Relaxed structures: P-3m1 Ni2In3(0001) on Fd-3m YIr2(100)

5 cells of Ni2In3(0001) on 3 of YIr2(100), with [1-100] along [001]; the film is strained by +3.0% and −0.9% in the plane and −0.2% along its normal. The learned potential PET-MAD placed the film on the substrate, for up to three pairs of terminations. DFT then relaxed up to 6 Å on each side of the interface, with the rest of the substrate held and the rest of the film rigid, and the same atoms of each slab alone.

The interface (45 In, 42 Ir, 30 Ni and 21 Y atoms), relaxed in r2SCAN+rVV10:
138
Lattice="5.3129 5.3129 0 -10.6258 5.3129 0 0 0 40.96" pbc="T T F"
Ir -7.963 6.319 6.598
Ir -2.65 6.318 6.598
Ir 2.663 6.318 6.598
Y -5.31 5.204 7.15
Y 0.003 5.204 7.15
Y -5.31 10.517 7.15
Ir -3.946 2.599 8.151
Ir -1.358 2.605 8.15
Ir 1.366 2.599 8.151
Ir -6.671 7.918 8.15
Ir -3.946 7.912 8.151
Ir -1.358 7.918 8.15
Y -7.964 5.206 9.08
Y -2.651 5.206 9.08
Y 2.662 5.206 9.08
Ir 0.003 1.313 9.967
Ir -5.307 3.998 9.952
Ir 0.006 3.998 9.952
Ir -5.309 6.625 9.967
Ir 0.003 6.625 9.967
Ir -5.307 9.311 9.952
Y -2.654 2.619 10.933
Y -7.967 7.932 10.933
Y -2.654 7.932 10.933
Ir -9.298 5.313 11.877
Ir -6.641 5.313 11.877
Ir -3.985 5.313 11.877
Ir -1.328 5.313 11.877
Ir 1.328 5.313 11.877
Ir 3.985 5.313 11.877
Y -5.313 2.656 12.816
Y 0 2.656 12.816
Y -5.313 7.969 12.816
Ir 2.654 3.976 13.724
Ir -2.639 9.282 13.735
Ir -2.657 3.96 13.763
Ir -7.98 6.627 13.765
Ir -2.632 6.616 13.774
Ir 2.647 6.633 13.756
Y -10.591 5.319 14.673
Y -5.272 5.277 14.673
Y 0.007 5.302 14.693
Ir 1.362 2.713 15.649
Ir -3.962 7.929 15.604
Ir -6.617 8.009 15.596
Ir -3.96 2.632 15.719
Ir -1.323 2.616 15.682
Ir -1.305 7.944 15.652
Y -7.893 5.273 16.514
Y 2.72 5.374 16.532
Y -2.582 5.148 16.629
Ir 0.205 1.285 17.447
Ir -5.21 6.564 17.376
Ir 0.04 3.917 17.545
Ir 0.039 6.534 17.497
Ir -5.222 9.243 17.5
Ir -5.271 3.988 17.563
Y -2.569 7.942 18.325
Y -7.744 7.865 18.351
Y -3.195 2.624 19.003
Ir 1.409 5.1 19.367
Ir -8.999 5.279 19.413
In 4.038 5.376 19.357
Ir -3.947 5.542 19.41
In -1.375 5.374 19.774
In 0.49 2.463 20.133
In -6.439 4.723 20.077
In -5.138 8.145 20.083
Ni -7.298 6.968 21.252
Ni -2.788 8.002 21.255
Ni -3.944 3.893 21.431
Ni -0.714 0.753 21.633
Ni 0.314 4.769 21.555
In 2.777 4.153 21.843
In -0.316 7.321 21.827
In -8.961 5.126 22.14
In -1.616 3.098 22.161
In -4.674 6.228 22.177
Ni -2.166 5.603 22.692
Ni 0.978 2.377 22.811
Ni -6.463 4.394 22.774
Ni 2.004 6.564 22.761
Ni -5.495 8.684 22.76
In -7.221 6.941 23.88
In -2.903 7.974 23.89
In -0.866 0.499 24.028
In -4.052 3.702 23.962
In 0.257 4.824 23.999
In 0.967 2.345 25.453
In -6.471 4.47 25.453
In -2.221 5.533 25.453
In 2.03 6.596 25.453
In -5.408 8.721 25.453
Ni -0.805 0.57 26.575
Ni -3.993 3.758 26.575
Ni 0.257 4.821 26.575
Ni -7.181 6.946 26.575
Ni -2.93 8.008 26.575
In -1.525 3.038 27.312
In 2.725 4.101 27.312
In -8.963 5.164 27.312
In -4.713 6.226 27.312
In -0.462 7.289 27.312
Ni 0.944 2.32 28.051
Ni -6.494 4.445 28.051
Ni -2.244 5.507 28.051
Ni 2.007 6.57 28.051
Ni -5.431 8.695 28.051
In -0.831 0.547 29.174
In -4.019 3.735 29.174
In 0.232 4.798 29.174
In -7.207 6.923 29.174
In -2.956 7.985 29.174
In 0.978 2.353 30.709
In -6.461 4.479 30.709
In -2.21 5.541 30.709
In 2.04 6.604 30.709
In -5.398 8.729 30.709
Ni -0.793 0.576 31.753
Ni -3.981 3.764 31.753
Ni 0.269 4.826 31.753
Ni -7.169 6.951 31.753
Ni -2.918 8.014 31.753
In -1.513 3.043 32.608
In 2.738 4.106 32.608
In -8.951 5.169 32.608
In -4.7 6.231 32.608
In -0.45 7.294 32.608
Ni 0.954 2.319 33.302
Ni -6.484 4.445 33.302
Ni -2.233 5.507 33.302
Ni 2.017 6.57 33.302
Ni -5.421 8.695 33.302
In -0.798 0.567 34.385
In -3.986 3.754 34.385
In 0.265 4.817 34.385
In -7.173 6.942 34.385
In -2.923 8.005 34.385

The strained slab of P-3m1 Ni2In3(0001) alone (45 In and 30 Ni atoms), relaxed in r2SCAN+rVV10:
75
Lattice="5.3129 5.3129 0 -10.6258 5.3129 0 0 0 28" pbc="T T F"
In 0.98 2.319 6.906
In -6.461 4.447 6.906
In -2.21 5.51 6.905
In 2.039 6.571 6.906
In -5.397 8.698 6.906
Ni -0.779 0.563 7.971
Ni -3.968 3.752 7.971
Ni 0.283 4.814 7.971
Ni -7.155 6.94 7.971
Ni -2.905 8.002 7.971
In -1.504 3.03 8.678
In 2.746 4.093 8.681
In -8.942 5.155 8.684
In -4.692 6.218 8.681
In -0.442 7.281 8.682
Ni 0.965 2.315 9.548
Ni -6.473 4.44 9.548
Ni -2.222 5.502 9.548
Ni 2.027 6.565 9.548
Ni -5.411 8.69 9.548
In -0.807 0.536 10.581
In -3.994 3.723 10.581
In 0.256 4.785 10.581
In -7.182 6.911 10.582
In -2.932 7.973 10.582
In 0.995 2.346 12.142
In -6.444 4.471 12.142
In -2.193 5.534 12.142
In 2.057 6.596 12.142
In -5.381 8.721 12.142
Ni -0.777 0.571 13.264
Ni -3.965 3.759 13.264
Ni 0.285 4.821 13.264
Ni -7.153 6.947 13.264
Ni -2.903 8.009 13.264
In -1.497 3.039 14.001
In 2.753 4.102 14.001
In -8.935 5.164 14.001
In -4.685 6.227 14.001
In -0.435 7.29 14.001
Ni 0.972 2.321 14.741
Ni -6.466 4.446 14.741
Ni -2.216 5.508 14.741
Ni 2.034 6.571 14.741
Ni -5.404 8.696 14.741
In -0.803 0.548 15.863
In -3.991 3.736 15.863
In 0.259 4.798 15.863
In -7.179 6.923 15.863
In -2.929 7.986 15.863
In 1.005 2.354 17.399
In -6.433 4.479 17.399
In -2.183 5.542 17.399
In 2.068 6.604 17.399
In -5.37 8.73 17.399
Ni -0.766 0.577 18.442
Ni -3.953 3.764 18.442
Ni 0.297 4.827 18.442
Ni -7.141 6.952 18.442
Ni -2.891 8.015 18.442
In -1.485 3.044 19.297
In 2.765 4.107 19.297
In -8.923 5.169 19.297
In -4.673 6.232 19.297
In -0.422 7.295 19.297
Ni 0.982 2.32 19.991
Ni -6.456 4.445 19.991
Ni -2.206 5.508 19.991
Ni 2.044 6.571 19.991
Ni -5.394 8.696 19.991
In -0.77 0.567 21.074
In -3.958 3.755 21.074
In 0.293 4.818 21.074
In -7.146 6.943 21.074
In -2.895 8.005 21.074

The interface (45 In, 42 Ir, 30 Ni and 21 Y atoms), relaxed in r2SCAN+rVV10:
138
Lattice="5.3129 5.3129 0 -10.6258 5.3129 0 0 0 40.96" pbc="T T F"
Y -0.001 2.655 6.66
Y -5.314 7.967 6.66
Y -0.001 7.967 6.66
Ir -7.965 4.071 7.505
Ir -2.652 4.071 7.505
Ir 2.661 4.071 7.505
Ir -7.967 6.548 7.507
Ir -2.654 6.548 7.507
Ir 2.659 6.548 7.507
Y -5.316 5.31 8.561
Y -0.003 5.31 8.561
Y 5.31 5.31 8.561
Ir -3.987 2.654 9.314
Ir -1.34 2.655 9.331
Ir 1.326 2.654 9.314
Ir -6.653 7.968 9.331
Ir -3.987 7.966 9.314
Ir -1.34 7.968 9.331
Y -7.971 5.312 10.346
Y -2.658 5.312 10.346
Y 2.655 5.312 10.346
Ir 0.001 1.332 11.238
Ir -5.312 3.974 11.241
Ir 0.001 3.973 11.241
Ir -5.312 6.645 11.238
Ir 0.001 6.645 11.238
Ir -5.312 9.286 11.241
Y -2.656 2.656 12.195
Y 2.656 2.656 12.195
Y -2.656 7.969 12.195
Ir -9.298 5.313 13.134
Ir -6.641 5.313 13.134
Ir -3.985 5.313 13.134
Ir -1.328 5.313 13.134
Ir 1.328 5.313 13.134
Ir 3.985 5.313 13.134
Y 0.009 2.655 14.092
Y -5.339 8.017 14.092
Y -0.033 7.952 14.084
Ir -2.619 1.321 14.997
Ir -2.591 4.015 14.981
Ir 2.644 3.994 15.017
Ir -7.978 6.634 15.034
Ir -2.739 6.65 14.987
Ir -2.707 9.3 15.046
Y -5.364 5.368 15.862
Y -0.006 0.019 16.023
Y 0.01 5.306 16.02
Ir -3.998 2.712 16.695
Ir 1.32 2.632 16.912
Ir -1.358 2.721 16.925
Ir -1.368 7.804 16.911
Ir -6.701 8.005 16.982
Ir -4.002 7.997 16.971
Y -2.707 5.361 17.827
Y -7.987 5.263 17.943
Y 2.672 5.255 17.877
Ir -5.403 4.081 18.368
Ir -5.363 6.636 18.733
Ir 0.084 1.351 18.779
Ir 0.091 4.034 18.798
Ir 0.447 6.783 18.757
Ir -5.412 9.408 18.878
In -2.374 2.519 19.514
In -8.013 7.919 19.756
In -3.368 8.196 20.057
In -1.147 5.773 20.496
In -4.521 4.908 20.599
Ni 1.608 4.995 20.856
Ni -9.514 5.764 20.875
Ni -5.701 7.354 21.154
Ni -1.222 8.247 21.388
In 4.23 4.572 21.51
In 0.071 2.98 21.586
Ni -2.392 3.907 21.602
In -7.239 5.351 21.948
In 1.139 7.35 21.952
Ni -8.064 7.84 22.497
In -3.112 6.429 22.637
Ni -1.755 1.485 22.747
Ni -3.841 8.948 22.679
Ni -0.587 5.582 22.919
Ni -4.842 4.465 22.959
In 1.873 4.865 23.698
In -9.876 6.035 23.686
In -5.71 7.302 23.789
In -2.34 3.797 24.025
In -1.288 8.196 23.958
In -1.66 1.46 25.425
In -4.848 4.648 25.425
In -0.597 5.711 25.425
In -8.035 7.836 25.425
In -3.785 8.898 25.425
Ni -2.369 3.936 26.548
Ni 1.881 4.998 26.548
Ni -9.807 6.061 26.548
Ni -5.557 7.124 26.548
Ni -1.307 8.186 26.548
In -4.152 2.154 27.285
In 0.099 3.216 27.285
In -7.339 5.341 27.285
In -3.089 6.404 27.285
In -6.277 9.592 27.285
Ni -1.683 1.435 28.024
Ni -4.87 4.623 28.024
Ni -0.62 5.685 28.024
Ni -8.058 7.81 28.024
Ni -3.808 8.873 28.024
In -2.395 3.913 29.147
In 1.855 4.975 29.147
In -9.833 6.038 29.147
In -5.583 7.101 29.147
In -1.333 8.163 29.147
In -1.649 1.468 30.682
In -4.837 4.656 30.682
In -0.587 5.719 30.682
In -8.025 7.844 30.682
In -3.775 8.907 30.682
Ni -2.357 3.942 31.725
Ni 1.893 5.004 31.725
Ni -9.795 6.067 31.725
Ni -5.545 7.129 31.725
Ni -1.295 8.192 31.725
In -4.139 2.159 32.58
In 0.111 3.221 32.58
In -7.327 5.346 32.58
In -3.077 6.409 32.58
In -6.264 9.597 32.58
Ni -1.673 1.435 33.274
Ni -4.86 4.622 33.274
Ni -0.61 5.685 33.274
Ni -8.048 7.81 33.274
Ni -3.798 8.873 33.274
In -2.362 3.932 34.358
In 1.888 4.995 34.358
In -9.8 6.057 34.358
In -5.55 7.12 34.358
In -1.299 8.182 34.358

The interface (45 In, 42 Ir, 30 Ni and 21 Y atoms), relaxed in r2SCAN+rVV10:
138
Lattice="5.3129 5.3129 0 -10.6258 5.3129 0 0 0 40.96" pbc="T T F"
Ir -7.968 4.032 6.723
Ir -2.655 4.032 6.723
Ir 2.657 4.032 6.723
Ir -7.971 6.582 6.717
Ir -2.658 6.582 6.717
Ir 2.655 6.582 6.717
Y -0.002 0.003 7.303
Y -5.315 5.316 7.303
Y -0.002 5.316 7.303
Ir -4.027 2.655 8.431
Ir -1.291 2.657 8.438
Ir 1.286 2.655 8.431
Ir -6.604 7.97 8.438
Ir -4.027 7.968 8.431
Ir -1.291 7.97 8.438
Y -7.969 5.315 9.323
Y -2.656 5.315 9.323
Y 2.657 5.315 9.323
Ir 0.001 1.296 10.291
Ir -5.311 4.014 10.293
Ir 0.002 4.014 10.293
Ir -5.312 6.608 10.291
Ir 0.001 6.608 10.291
Ir -5.311 9.327 10.293
Y -2.657 2.657 11.23
Y 2.656 2.657 11.23
Y -2.657 7.97 11.23
Ir -9.298 5.313 12.196
Ir -6.641 5.313 12.196
Ir -3.985 5.313 12.196
Ir -1.328 5.313 12.196
Ir 1.328 5.313 12.196
Ir 3.985 5.313 12.196
Y -5.313 2.656 13.135
Y 0 2.656 13.135
Y -5.313 7.969 13.135
Ir -2.653 1.346 14.071
Ir -2.65 3.962 14.056
Ir 2.678 3.962 14.06
Ir -7.998 6.652 14.076
Ir -2.671 6.655 14.087
Ir -2.632 9.27 14.071
Y -5.307 10.608 14.902
Y -5.307 5.295 14.989
Y -0.009 5.303 14.957
Ir -1.337 2.65 16.007
Ir -3.99 2.681 15.994
Ir 1.291 2.695 15.966
Ir -6.647 7.936 15.988
Ir -4.005 7.984 16.009
Ir -1.333 7.989 16.054
Y -7.962 5.292 16.749
Y 2.646 5.304 16.72
Y -2.66 5.275 16.773
Ir 0.011 1.146 17.684
Ir 0.039 6.472 17.693
Ir -5.295 6.519 17.803
Ir -5.362 9.313 17.809
Ir -5.24 3.886 17.976
Ir -0.056 3.937 18.021
Y 2.512 2.687 18.609
Y -2.604 2.602 18.712
Y -2.663 7.927 18.703
In -6.771 5.121 19.852
In -3.471 5.278 19.995
In 1.15 5.579 19.989
In 0.087 1.788 20.222
In -5.643 8.165 20.201
Ni -4.886 3.417 21.108
Ni -0.782 4.248 21.089
Ni 3.667 5.351 21.201
Ni -7.951 6.736 21.322
Ni -3.575 7.494 21.445
In -1.2 6.802 21.726
In -2.451 2.52 21.948
In -4.293 10.048 21.933
In 1.876 3.659 22.088
In -5.468 5.842 22.348
Ni -7.207 3.956 22.602
Ni 1.126 6.084 22.637
Ni -3.007 5.024 22.676
Ni -6.224 8.352 22.741
Ni 0.132 1.816 22.755
In -4.826 3.216 23.779
In -0.624 4.338 23.763
In 3.699 5.419 23.818
In -8.01 6.473 23.874
In -3.648 7.582 23.913
In 0.185 1.91 25.354
In -7.253 4.035 25.354
In -3.003 5.097 25.354
In 1.247 6.16 25.354
In -6.191 8.285 25.354
Ni -4.775 3.323 26.477
Ni -0.525 4.385 26.477
Ni 3.726 5.448 26.477
Ni -7.963 6.51 26.477
Ni -3.712 7.573 26.477
In -2.307 2.603 27.214
In 1.943 3.665 27.214
In -5.495 5.791 27.214
In -1.245 6.853 27.214
In -4.432 10.041 27.214
Ni 0.162 1.884 27.953
Ni -7.276 4.009 27.953
Ni -3.026 5.072 27.953
Ni 1.224 6.135 27.953
Ni -6.214 8.26 27.953
In -4.801 3.299 29.076
In -0.551 4.362 29.076
In 3.7 5.425 29.076
In -7.989 6.487 29.076
In -3.738 7.55 29.076
In 0.195 1.918 30.611
In -7.243 4.043 30.611
In -2.992 5.106 30.611
In 1.258 6.168 30.611
In -6.18 8.293 30.611
Ni -4.763 3.328 31.654
Ni -0.513 4.391 31.654
Ni 3.738 5.453 31.654
Ni -7.951 6.516 31.654
Ni -3.7 7.579 31.654
In -2.295 2.608 32.509
In 1.956 3.67 32.509
In -5.482 5.796 32.509
In -1.232 6.858 32.509
In -4.42 10.046 32.509
Ni 0.172 1.884 33.203
Ni -7.266 4.009 33.203
Ni -3.016 5.072 33.203
Ni 1.235 6.134 33.203
Ni -6.203 8.259 33.203
In -4.768 3.319 34.287
In -0.517 4.381 34.287
In 3.733 5.444 34.287
In -7.955 6.506 34.287
In -3.705 7.569 34.287
